Relaxed point defects in CuC2N3 (Cmcm)

Each is one defect in a periodic cell, named by the atoms that it adds and removes. Nearby atoms may have rearranged, and its site needn't be the most stable one. Unless it was free, the lattice is the bulk crystal's, which may come from another functional.

N in place of one C atom (C35Cu18N55, charge +1), loosely relaxed in r2SCAN+rVV10:
108
Lattice="5.0557 -8.6858 0 -5.0557 -8.6858 0 0 0 -15.6106" pbc="T T T"
Cu -1.618 -8.716 -15.576
Cu 1.616 -8.717 -15.577
Cu -1.722 -2.967 -15.598
Cu 1.721 -2.964 -15.599
N -0.001 -16.535 -14.05
N -1.649 -13.803 -13.952
N 1.649 -13.802 -13.954
N -3.365 -10.877 -13.981
N 3.363 -10.878 -13.982
N -0.001 -10.839 -13.966
N 0 -5.087 -13.968
N -1.703 -7.977 -13.945
N 1.702 -7.978 -13.947
N 0 -16.422 -12.907
C -1.671 -13.402 -12.851
C 1.666 -13.402 -12.852
C -3.378 -10.504 -12.87
C 3.372 -10.503 -12.872
C -0.002 -4.71 -12.859
C -0.004 -10.48 -12.85
C -1.702 -7.603 -12.834
C 1.695 -7.603 -12.836
N -0.001 -15.812 -11.802
N -1.685 -12.811 -11.714
N 1.672 -12.812 -11.715
N -3.403 -9.916 -11.725
N -0.008 -9.912 -11.698
N 3.391 -9.915 -11.727
N -1.725 -7.024 -11.687
N 1.711 -7.024 -11.69
N -0.006 -4.128 -11.713
C -0.002 -16.444 -10.651
C -1.691 -13.377 -10.559
C 1.685 -13.378 -10.56
C -3.376 -10.5 -10.577
C -0.003 -10.489 -10.55
C 3.371 -10.499 -10.58
C -0.002 -4.703 -10.564
C -1.691 -7.604 -10.539
C 1.686 -7.604 -10.541
N -0.004 -16.754 -9.525
N -3.363 -10.87 -9.466
N 3.362 -10.87 -9.469
N 0 -5.073 -9.452
N -1.691 -13.746 -9.448
N 1.69 -13.747 -9.449
N -0.001 -10.86 -9.438
N -1.676 -7.981 -9.43
N 1.676 -7.981 -9.432
Cu 0 -11.572 -7.787
Cu -1.628 -8.691 -7.776
Cu 1.64 -8.691 -7.777
Cu -0.002 -5.789 -7.804
Cu -3.321 -5.705 -7.771
Cu 3.319 -5.705 -7.773
Cu -1.682 -2.903 -7.822
Cu 1.684 -2.905 -7.821
Cu -0.003 -0.048 -7.849
N 0 -6.514 -6.162
N 3.354 -6.467 -6.151
N -1.691 -3.612 -6.168
N 1.694 -3.613 -6.169
N 0.002 -0.693 -6.152
N 0.001 -12.298 -6.145
N -1.664 -9.417 -6.136
N 1.671 -9.417 -6.136
N -3.352 -6.468 -6.145
C 0.002 -6.889 -5.051
C -1.683 -3.983 -5.056
C 1.689 -3.985 -5.058
C 0.003 -12.675 -5.036
C -1.673 -9.789 -5.026
C 1.681 -9.789 -5.026
C -3.354 -6.854 -5.04
C 3.359 -6.854 -5.046
C 0.003 -1.057 -5.037
N 0.006 -13.258 -3.89
N -1.685 -10.364 -3.877
N 1.698 -10.364 -3.877
N 0.006 -7.467 -3.905
N -3.338 -7.438 -3.895
N 3.349 -7.439 -3.901
N -1.669 -4.564 -3.911
N 1.682 -4.566 -3.913
N 0.005 -1.608 -3.875
C 0.002 -6.891 -2.758
C -1.691 -4.004 -2.757
C 1.696 -4.005 -2.759
C 0.003 -12.681 -2.743
C -1.671 -9.789 -2.73
C 1.677 -9.789 -2.73
C -3.387 -6.896 -2.742
C 3.39 -6.896 -2.748
C 0.003 -0.995 -2.745
N 0.001 -0.559 -1.655
N 0 -12.313 -1.63
N -1.663 -9.418 -1.618
N 1.664 -9.418 -1.618
N -3.44 -6.578 -1.61
N 3.436 -6.575 -1.617
N 0 -6.519 -1.646
N -1.707 -3.654 -1.638
N 1.707 -3.654 -1.64
Cu -0.003 -16.737 -0.231
Cu -1.641 -14.491 -0.001
Cu 1.637 -14.488 0.001
Cu 0 -11.544 -0.009
Cu -0.001 -5.784 -0.011

Cu in place of one N atom (C36Cu19N53, charge +2), loosely relaxed in r2SCAN+rVV10:
108
Lattice="5.0557 -8.6858 0 -5.0557 -8.6858 0 0 0 -15.6106" pbc="T T T"
Cu -3.407 -11.501 -15.55
Cu 3.4 -11.504 -15.551
Cu -1.658 -8.679 -15.567
Cu 1.652 -8.672 -15.569
Cu -0.001 -5.88 -15.567
Cu -0.002 -0.547 -14.856
N -1.756 -13.655 -14.03
N 1.751 -13.654 -14.027
N 0.001 -10.789 -13.975
N -3.503 -10.678 -13.956
N 3.502 -10.673 -13.962
N -1.752 -7.95 -13.93
N 1.745 -7.948 -13.932
N -0.002 -5.123 -13.938
C -0.002 -16.863 -13.288
C -1.693 -13.341 -12.903
C 1.683 -13.341 -12.899
C -0.002 -10.431 -12.856
C -3.317 -10.527 -12.796
C 3.312 -10.525 -12.802
C -1.781 -7.595 -12.812
C 1.773 -7.593 -12.814
C -0.005 -4.741 -12.83
N -0.002 -16.699 -12.097
N -1.61 -12.817 -11.739
N 1.593 -12.819 -11.735
N -0.005 -9.867 -11.703
N -1.865 -7.038 -11.657
N 1.852 -7.035 -11.659
N -0.009 -4.155 -11.684
N -3.127 -10.099 -11.62
N 3.118 -10.098 -11.626
C -0.001 -16.832 -10.806
C -1.629 -13.415 -10.604
C 1.622 -13.417 -10.601
C -0.003 -10.446 -10.556
C -3.259 -10.676 -10.481
C 3.252 -10.675 -10.487
C -1.772 -7.619 -10.512
C 1.765 -7.617 -10.514
C -0.005 -4.744 -10.537
N -0.001 -16.951 -9.639
N -1.619 -13.807 -9.503
N 1.619 -13.809 -9.499
N -3.345 -11.019 -9.368
N 3.338 -11.018 -9.374
N -0.002 -10.821 -9.445
N -1.734 -8.003 -9.406
N 1.73 -8.001 -9.408
N -0.003 -5.127 -9.43
Cu -1.657 -14.458 -7.85
Cu 1.668 -14.465 -7.845
Cu 0 -11.532 -7.789
Cu -1.668 -8.719 -7.759
Cu 1.667 -8.719 -7.76
Cu -0.002 -5.812 -7.768
Cu 0.011 -0.082 -7.836
Cu -1.651 -3.003 -7.724
Cu 1.642 -2.995 -7.715
N 0.002 -12.288 -6.159
N -3.346 -6.455 -6.194
N 3.354 -6.454 -6.205
N -1.684 -9.447 -6.122
N 1.686 -9.447 -6.12
N 0.001 -6.546 -6.13
N -1.644 -3.628 -6.053
N 1.645 -3.629 -6.051
N 0.004 -0.571 -6.004
C -3.271 -6.814 -5.086
C 3.282 -6.814 -5.097
C 0.005 -12.661 -5.048
C -1.69 -9.809 -5.008
C 1.696 -9.808 -5.005
C 0.004 -6.923 -5.02
C -1.647 -3.994 -4.943
C 1.655 -3.997 -4.941
C 0.004 -0.84 -4.856
N 0.01 -13.241 -3.898
N -1.706 -10.372 -3.852
N 0.008 -7.503 -3.874
N -3.16 -7.365 -3.927
N 3.177 -7.367 -3.938
N 1.721 -10.37 -3.85
N -1.629 -4.561 -3.79
N 1.649 -4.565 -3.789
N 0.008 -1.285 -3.649
C 0.004 -12.656 -2.753
C -3.246 -6.803 -2.794
C 3.254 -6.805 -2.804
C -1.692 -9.783 -2.712
C 1.698 -9.78 -2.71
C 0.003 -6.938 -2.724
C -1.66 -3.982 -2.65
C 1.666 -3.984 -2.649
C 0.002 -0.85 -2.458
N -3.363 -6.489 -1.656
N 3.365 -6.493 -1.666
N 0.001 -12.292 -1.637
N -1.69 -9.397 -1.604
N 1.69 -9.394 -1.602
N 0 -6.582 -1.606
N -1.686 -3.62 -1.535
N 1.684 -3.619 -1.535
N -0.001 -0.595 -1.288
Cu 0.001 -15.975 -0.833
Cu -3.257 -5.612 -0.08
Cu 3.255 -5.616 -0.086
Cu 0.004 -11.5 -0.021

Cu in place of one N atom (C36Cu19N53, charge -4), loosely relaxed in r2SCAN+rVV10:
108
Lattice="5.0557 -8.6858 0 -5.0557 -8.6858 0 0 0 -15.6106" pbc="T T T"
Cu -1.162 -14.604 -15.592
Cu -3.214 -5.534 -15.496
Cu -0.066 -12.322 -15.26
Cu -2.682 -12.475 -15.128
N -1.368 -13.539 -14.098
N 3.54 -10.836 -14.067
N -4.617 -7.966 -14.064
N -3.237 -10.924 -13.977
N -1.358 -8.056 -13.978
N 0.312 -5.075 -13.971
N 0.228 -10.976 -13.9
N 2.057 -7.91 -13.95
N 2.114 -13.532 -13.838
C 0.534 -16.087 -13.033
C -3.317 -10.583 -12.853
C 3.429 -10.55 -12.929
C -1.492 -7.676 -12.878
C 0.132 -4.725 -12.867
C -1.212 -13.742 -12.802
C 0.092 -10.593 -12.797
C 1.821 -7.603 -12.843
C 1.965 -13.301 -12.68
N -2.027 -12.981 -11.927
N 3.305 -10.037 -11.768
Cu -0.03 -14.926 -11.688
N -3.406 -10.034 -11.693
N -0.047 -9.998 -11.659
N -1.543 -7.106 -11.74
N 1.472 -7.107 -11.72
N -0.048 -4.167 -11.733
N 1.957 -12.984 -11.449
C -2.027 -13.296 -10.694
C 1.149 -13.744 -10.569
C 3.259 -10.577 -10.602
C 1.441 -7.668 -10.575
C -1.884 -7.604 -10.615
C -0.198 -4.72 -10.592
C -0.15 -10.59 -10.517
C -3.488 -10.547 -10.528
C -0.598 -16.084 -10.34
N -2.163 -13.53 -9.535
N 3.203 -10.916 -9.475
N 1.321 -8.042 -9.471
N -2.115 -7.909 -9.508
N -0.362 -5.063 -9.483
N -0.261 -10.972 -9.411
N -3.575 -10.831 -9.388
N 1.323 -13.544 -9.277
N 4.566 -7.95 -9.302
Cu 2.67 -12.461 -8.315
Cu 0.069 -12.33 -8.065
Cu -1.827 -14.221 -7.888
Cu 1.14 -14.627 -7.79
Cu 1.458 -8.756 -7.834
Cu -2.241 -8.561 -7.837
Cu -0.418 -5.712 -7.805
Cu 4.846 -8.707 -7.731
Cu 1.591 -2.889 -7.73
N -1.818 -3.728 -6.471
N -0.06 -12.3 -6.189
N 1.547 -9.397 -6.163
N -1.96 -9.265 -6.196
N -0.208 -6.463 -6.178
N 3.203 -6.326 -6.237
N -3.677 -6.574 -6.092
N -0.126 -0.756 -6.114
N 1.618 -3.523 -6.016
C -1.756 -3.933 -5.311
C -1.798 -9.655 -5.103
C -0.086 -6.82 -5.069
C 3.312 -6.7 -5.129
C -0.01 -12.543 -5.038
C 1.639 -9.723 -5.042
C -3.513 -6.812 -4.953
C -0.037 -1.146 -5.018
C 1.682 -3.854 -4.888
N -1.678 -4.409 -4.11
N -1.623 -10.25 -3.978
N 3.421 -7.31 -4
N 0.046 -13.051 -3.855
N 1.72 -10.257 -3.876
N 0.042 -7.397 -3.927
N 0.073 -1.742 -3.886
N -3.323 -7.307 -3.778
N 1.762 -4.419 -3.739
C -1.632 -3.848 -2.959
C -1.576 -9.715 -2.811
C 0.143 -6.822 -2.782
C 3.567 -6.811 -2.821
C 0.122 -1.144 -2.752
C 0.071 -12.535 -2.675
C 1.851 -9.656 -2.748
C -3.251 -6.695 -2.646
C 1.813 -3.943 -2.536
N -1.584 -3.524 -1.829
N -1.502 -9.388 -1.689
N 1.984 -9.269 -1.65
N 3.705 -6.57 -1.679
N 0.249 -6.47 -1.669
N 0.169 -0.748 -1.655
N 0.105 -12.288 -1.523
N -3.161 -6.318 -1.537
N 1.861 -3.733 -1.376
Cu -1.594 -2.891 -0.118
Cu -1.448 -8.77 -0.008
Cu -4.85 -8.7 -0.041
Cu 2.231 -8.548 -0.012
Cu 0.412 -5.729 -0.034

Cu in place of one N atom (C36Cu19N53, charge +1, atomic moments summing to 0.6 μB), loosely relaxed in r2SCAN+rVV10:
108
Lattice="5.0557 -8.6858 0 -5.0557 -8.6858 0 0 0 -15.6106" pbc="T T T"
Cu 1.736 -8.753 -15.573
Cu -1.742 -8.716 -15.571
Cu -0.012 -5.88 -15.564
Cu -3.409 -11.509 -15.533
Cu -1.722 -2.965 -15.527
Cu 0.022 -0.072 -14.955
N -1.803 -13.686 -14.007
N 1.767 -13.73 -13.987
N -0.011 -10.806 -14.01
N 3.314 -10.932 -13.893
N -3.379 -10.838 -13.883
N -1.773 -7.984 -13.931
N 1.783 -8 -13.939
N -0.01 -5.141 -13.927
C -0.013 -16.9 -13.174
C -1.717 -13.357 -12.888
C 1.679 -13.386 -12.872
C -0.008 -10.451 -12.892
C 3.267 -10.593 -12.772
C -1.763 -7.613 -12.818
C 1.779 -7.624 -12.828
C -0.009 -4.758 -12.819
C -3.296 -10.557 -12.747
N 0.031 -16.415 -12.023
N -1.629 -12.817 -11.73
N 1.588 -12.832 -11.72
N -0.005 -9.887 -11.741
N -1.77 -7.036 -11.673
N 1.797 -7.045 -11.683
N -0.009 -4.174 -11.676
N -3.177 -10.05 -11.582
N 3.185 -10.046 -11.62
C -0.007 -16.762 -10.765
C -1.629 -13.433 -10.605
C 1.599 -13.445 -10.593
C -0.004 -10.468 -10.596
C 3.279 -10.623 -10.481
C -1.724 -7.615 -10.526
C 1.738 -7.621 -10.535
C -0.006 -4.753 -10.528
C -3.285 -10.63 -10.446
N 0 -16.866 -9.585
N 1.587 -13.864 -9.502
N -1.608 -13.849 -9.513
N -0.003 -10.842 -9.485
N 3.353 -10.988 -9.372
N -1.695 -7.989 -9.416
N 1.7 -7.994 -9.426
N -0.003 -5.128 -9.418
N -3.363 -10.998 -9.339
Cu -1.63 -14.55 -7.874
Cu 1.609 -14.557 -7.862
Cu 0.002 -11.568 -7.838
Cu -1.669 -8.71 -7.774
Cu 1.67 -8.721 -7.786
Cu 0.004 -5.813 -7.762
Cu 0 -0.003 -7.769
Cu -1.636 -2.975 -7.729
Cu 1.64 -2.974 -7.687
N 0.006 -12.297 -6.195
N -3.357 -6.519 -6.207
N 3.367 -6.503 -6.213
N -1.676 -9.443 -6.135
N 1.685 -9.445 -6.144
N 0.009 -6.539 -6.117
N -1.632 -3.639 -6.08
N 1.633 -3.645 -6.039
N 0.001 -0.556 -5.959
C 0.01 -12.673 -5.086
C -3.256 -6.843 -5.091
C 3.273 -6.832 -5.097
C -1.685 -9.81 -5.023
C 1.703 -9.813 -5.033
C 0.012 -6.925 -5.01
C -1.629 -4.005 -4.97
C 1.646 -4.004 -4.928
C 0.006 -0.796 -4.804
N 0.017 -13.251 -3.934
N -1.699 -10.378 -3.87
N 1.731 -10.386 -3.882
N 0.016 -7.515 -3.868
N -3.134 -7.379 -3.927
N 3.158 -7.369 -3.933
N -1.609 -4.577 -3.819
N 1.649 -4.568 -3.773
N 0.01 -1.229 -3.588
C 0.01 -12.657 -2.793
C -3.185 -6.789 -2.806
C 3.203 -6.782 -2.811
C -1.711 -9.792 -2.728
C 1.726 -9.806 -2.738
C 0.009 -6.948 -2.718
C -1.636 -3.984 -2.684
C 1.644 -3.957 -2.648
C 0.006 -0.758 -2.406
N 0.005 -12.284 -1.68
N -3.258 -6.434 -1.678
N 3.273 -6.433 -1.68
N -1.732 -9.411 -1.619
N 1.733 -9.43 -1.627
N 0.005 -6.585 -1.603
N -1.656 -3.611 -1.575
N 1.644 -3.562 -1.545
N 0.003 -0.484 -1.243
Cu 0.002 -15.685 -0.927
Cu 0.004 -11.515 -0.051
Cu 3.126 -5.646 -0.057
Cu -3.125 -5.666 -0.044

C in place of one N atom (C37Cu18N53, charge -1), loosely relaxed in r2SCAN+rVV10:
108
Lattice="5.0557 -8.6858 0 -5.0557 -8.6858 0 0 0 -15.6106" pbc="T T T"
Cu -0.004 -11.646 -15.58
Cu -1.777 -8.695 -15.602
Cu 1.773 -8.695 -15.603
Cu 0 -5.797 -15.607
Cu -1.522 -14.655 -15.525
Cu 1.526 -14.663 -15.52
N 0.002 -16.433 -14.097
N -1.669 -13.743 -13.965
N 1.67 -13.744 -13.967
N -3.376 -10.858 -13.969
N -0.001 -10.882 -13.958
N 3.376 -10.858 -13.971
N -1.713 -7.957 -13.965
N 1.717 -7.958 -13.967
N 0.001 -5.068 -13.968
C -0.001 -16.15 -12.93
C 1.68 -13.386 -12.85
C -3.366 -10.491 -12.856
C -0.002 -10.5 -12.851
C 3.362 -10.491 -12.858
C -1.685 -7.586 -12.855
C 1.683 -7.586 -12.857
C -0.001 -4.697 -12.856
C -1.682 -13.387 -12.848
C -0.006 -15.683 -11.707
N -1.757 -12.793 -11.706
N 1.749 -12.792 -11.708
N -3.338 -9.93 -11.706
N -0.004 -9.916 -11.707
N 3.328 -9.93 -11.708
N -1.616 -7.015 -11.709
N 1.604 -7.016 -11.711
N -0.004 -4.122 -11.709
C -1.683 -13.388 -10.564
C 1.68 -13.387 -10.567
C -3.366 -10.491 -10.556
C -0.002 -10.499 -10.563
C 3.362 -10.491 -10.558
C -1.686 -7.586 -10.562
C 1.683 -7.585 -10.565
C -0.001 -4.697 -10.561
C -0.002 -16.149 -10.484
N 1.669 -13.746 -9.451
N -0.001 -10.882 -9.456
N -1.714 -7.957 -9.451
N 1.716 -7.957 -9.454
N 0.001 -5.069 -9.45
N -1.67 -13.745 -9.448
N -3.376 -10.859 -9.443
N 3.376 -10.858 -9.445
N 0 -16.432 -9.317
Cu -1.527 -14.666 -7.894
Cu 1.532 -14.67 -7.896
Cu -3.362 -11.582 -7.802
Cu -0.003 -11.645 -7.835
Cu 3.363 -11.583 -7.803
Cu -1.778 -8.696 -7.815
Cu 1.773 -8.696 -7.816
Cu -0.001 -5.797 -7.808
Cu 0.003 -17.246 -7.737
N -0.001 -12.308 -6.164
N -1.717 -9.394 -6.16
N 1.717 -9.394 -6.159
N -3.412 -6.564 -6.184
N 3.41 -6.563 -6.187
N -0.001 -6.505 -6.158
N -1.686 -3.615 -6.158
N 1.686 -3.616 -6.158
N 0 -0.698 -6.147
C 0.001 -12.677 -5.053
C -1.7 -9.769 -5.05
C -3.382 -6.888 -5.057
C 3.383 -6.887 -5.06
C 1.703 -9.768 -5.049
C 0.001 -6.881 -5.049
C -1.689 -3.993 -5.049
C 1.692 -3.993 -5.049
C 0.002 -1.093 -5.043
N 0.005 -13.252 -3.903
N -1.674 -10.348 -3.903
N 1.682 -10.348 -3.902
N 0.003 -7.461 -3.902
N -3.348 -7.444 -3.9
N 3.355 -7.444 -3.903
N -1.689 -4.574 -3.902
N 1.697 -4.573 -3.902
N 0.005 -1.687 -3.901
C 0.001 -12.677 -2.753
C -1.7 -9.769 -2.756
C 1.703 -9.769 -2.755
C 0.001 -6.881 -2.755
C -1.688 -3.993 -2.755
C 1.691 -3.993 -2.755
C 0.002 -1.092 -2.759
C -3.381 -6.886 -2.743
C 3.384 -6.886 -2.747
N -0.001 -0.696 -1.656
N -0.001 -12.307 -1.642
N -1.717 -9.394 -1.646
N 1.718 -9.394 -1.645
N -3.412 -6.561 -1.616
N 3.411 -6.561 -1.62
N -0.001 -6.505 -1.645
N -1.685 -3.614 -1.647
N 1.685 -3.615 -1.646
Cu -0.001 -17.245 -0.067
Cu -3.366 -11.582 -0.001
Cu 3.364 -11.583 -0.001
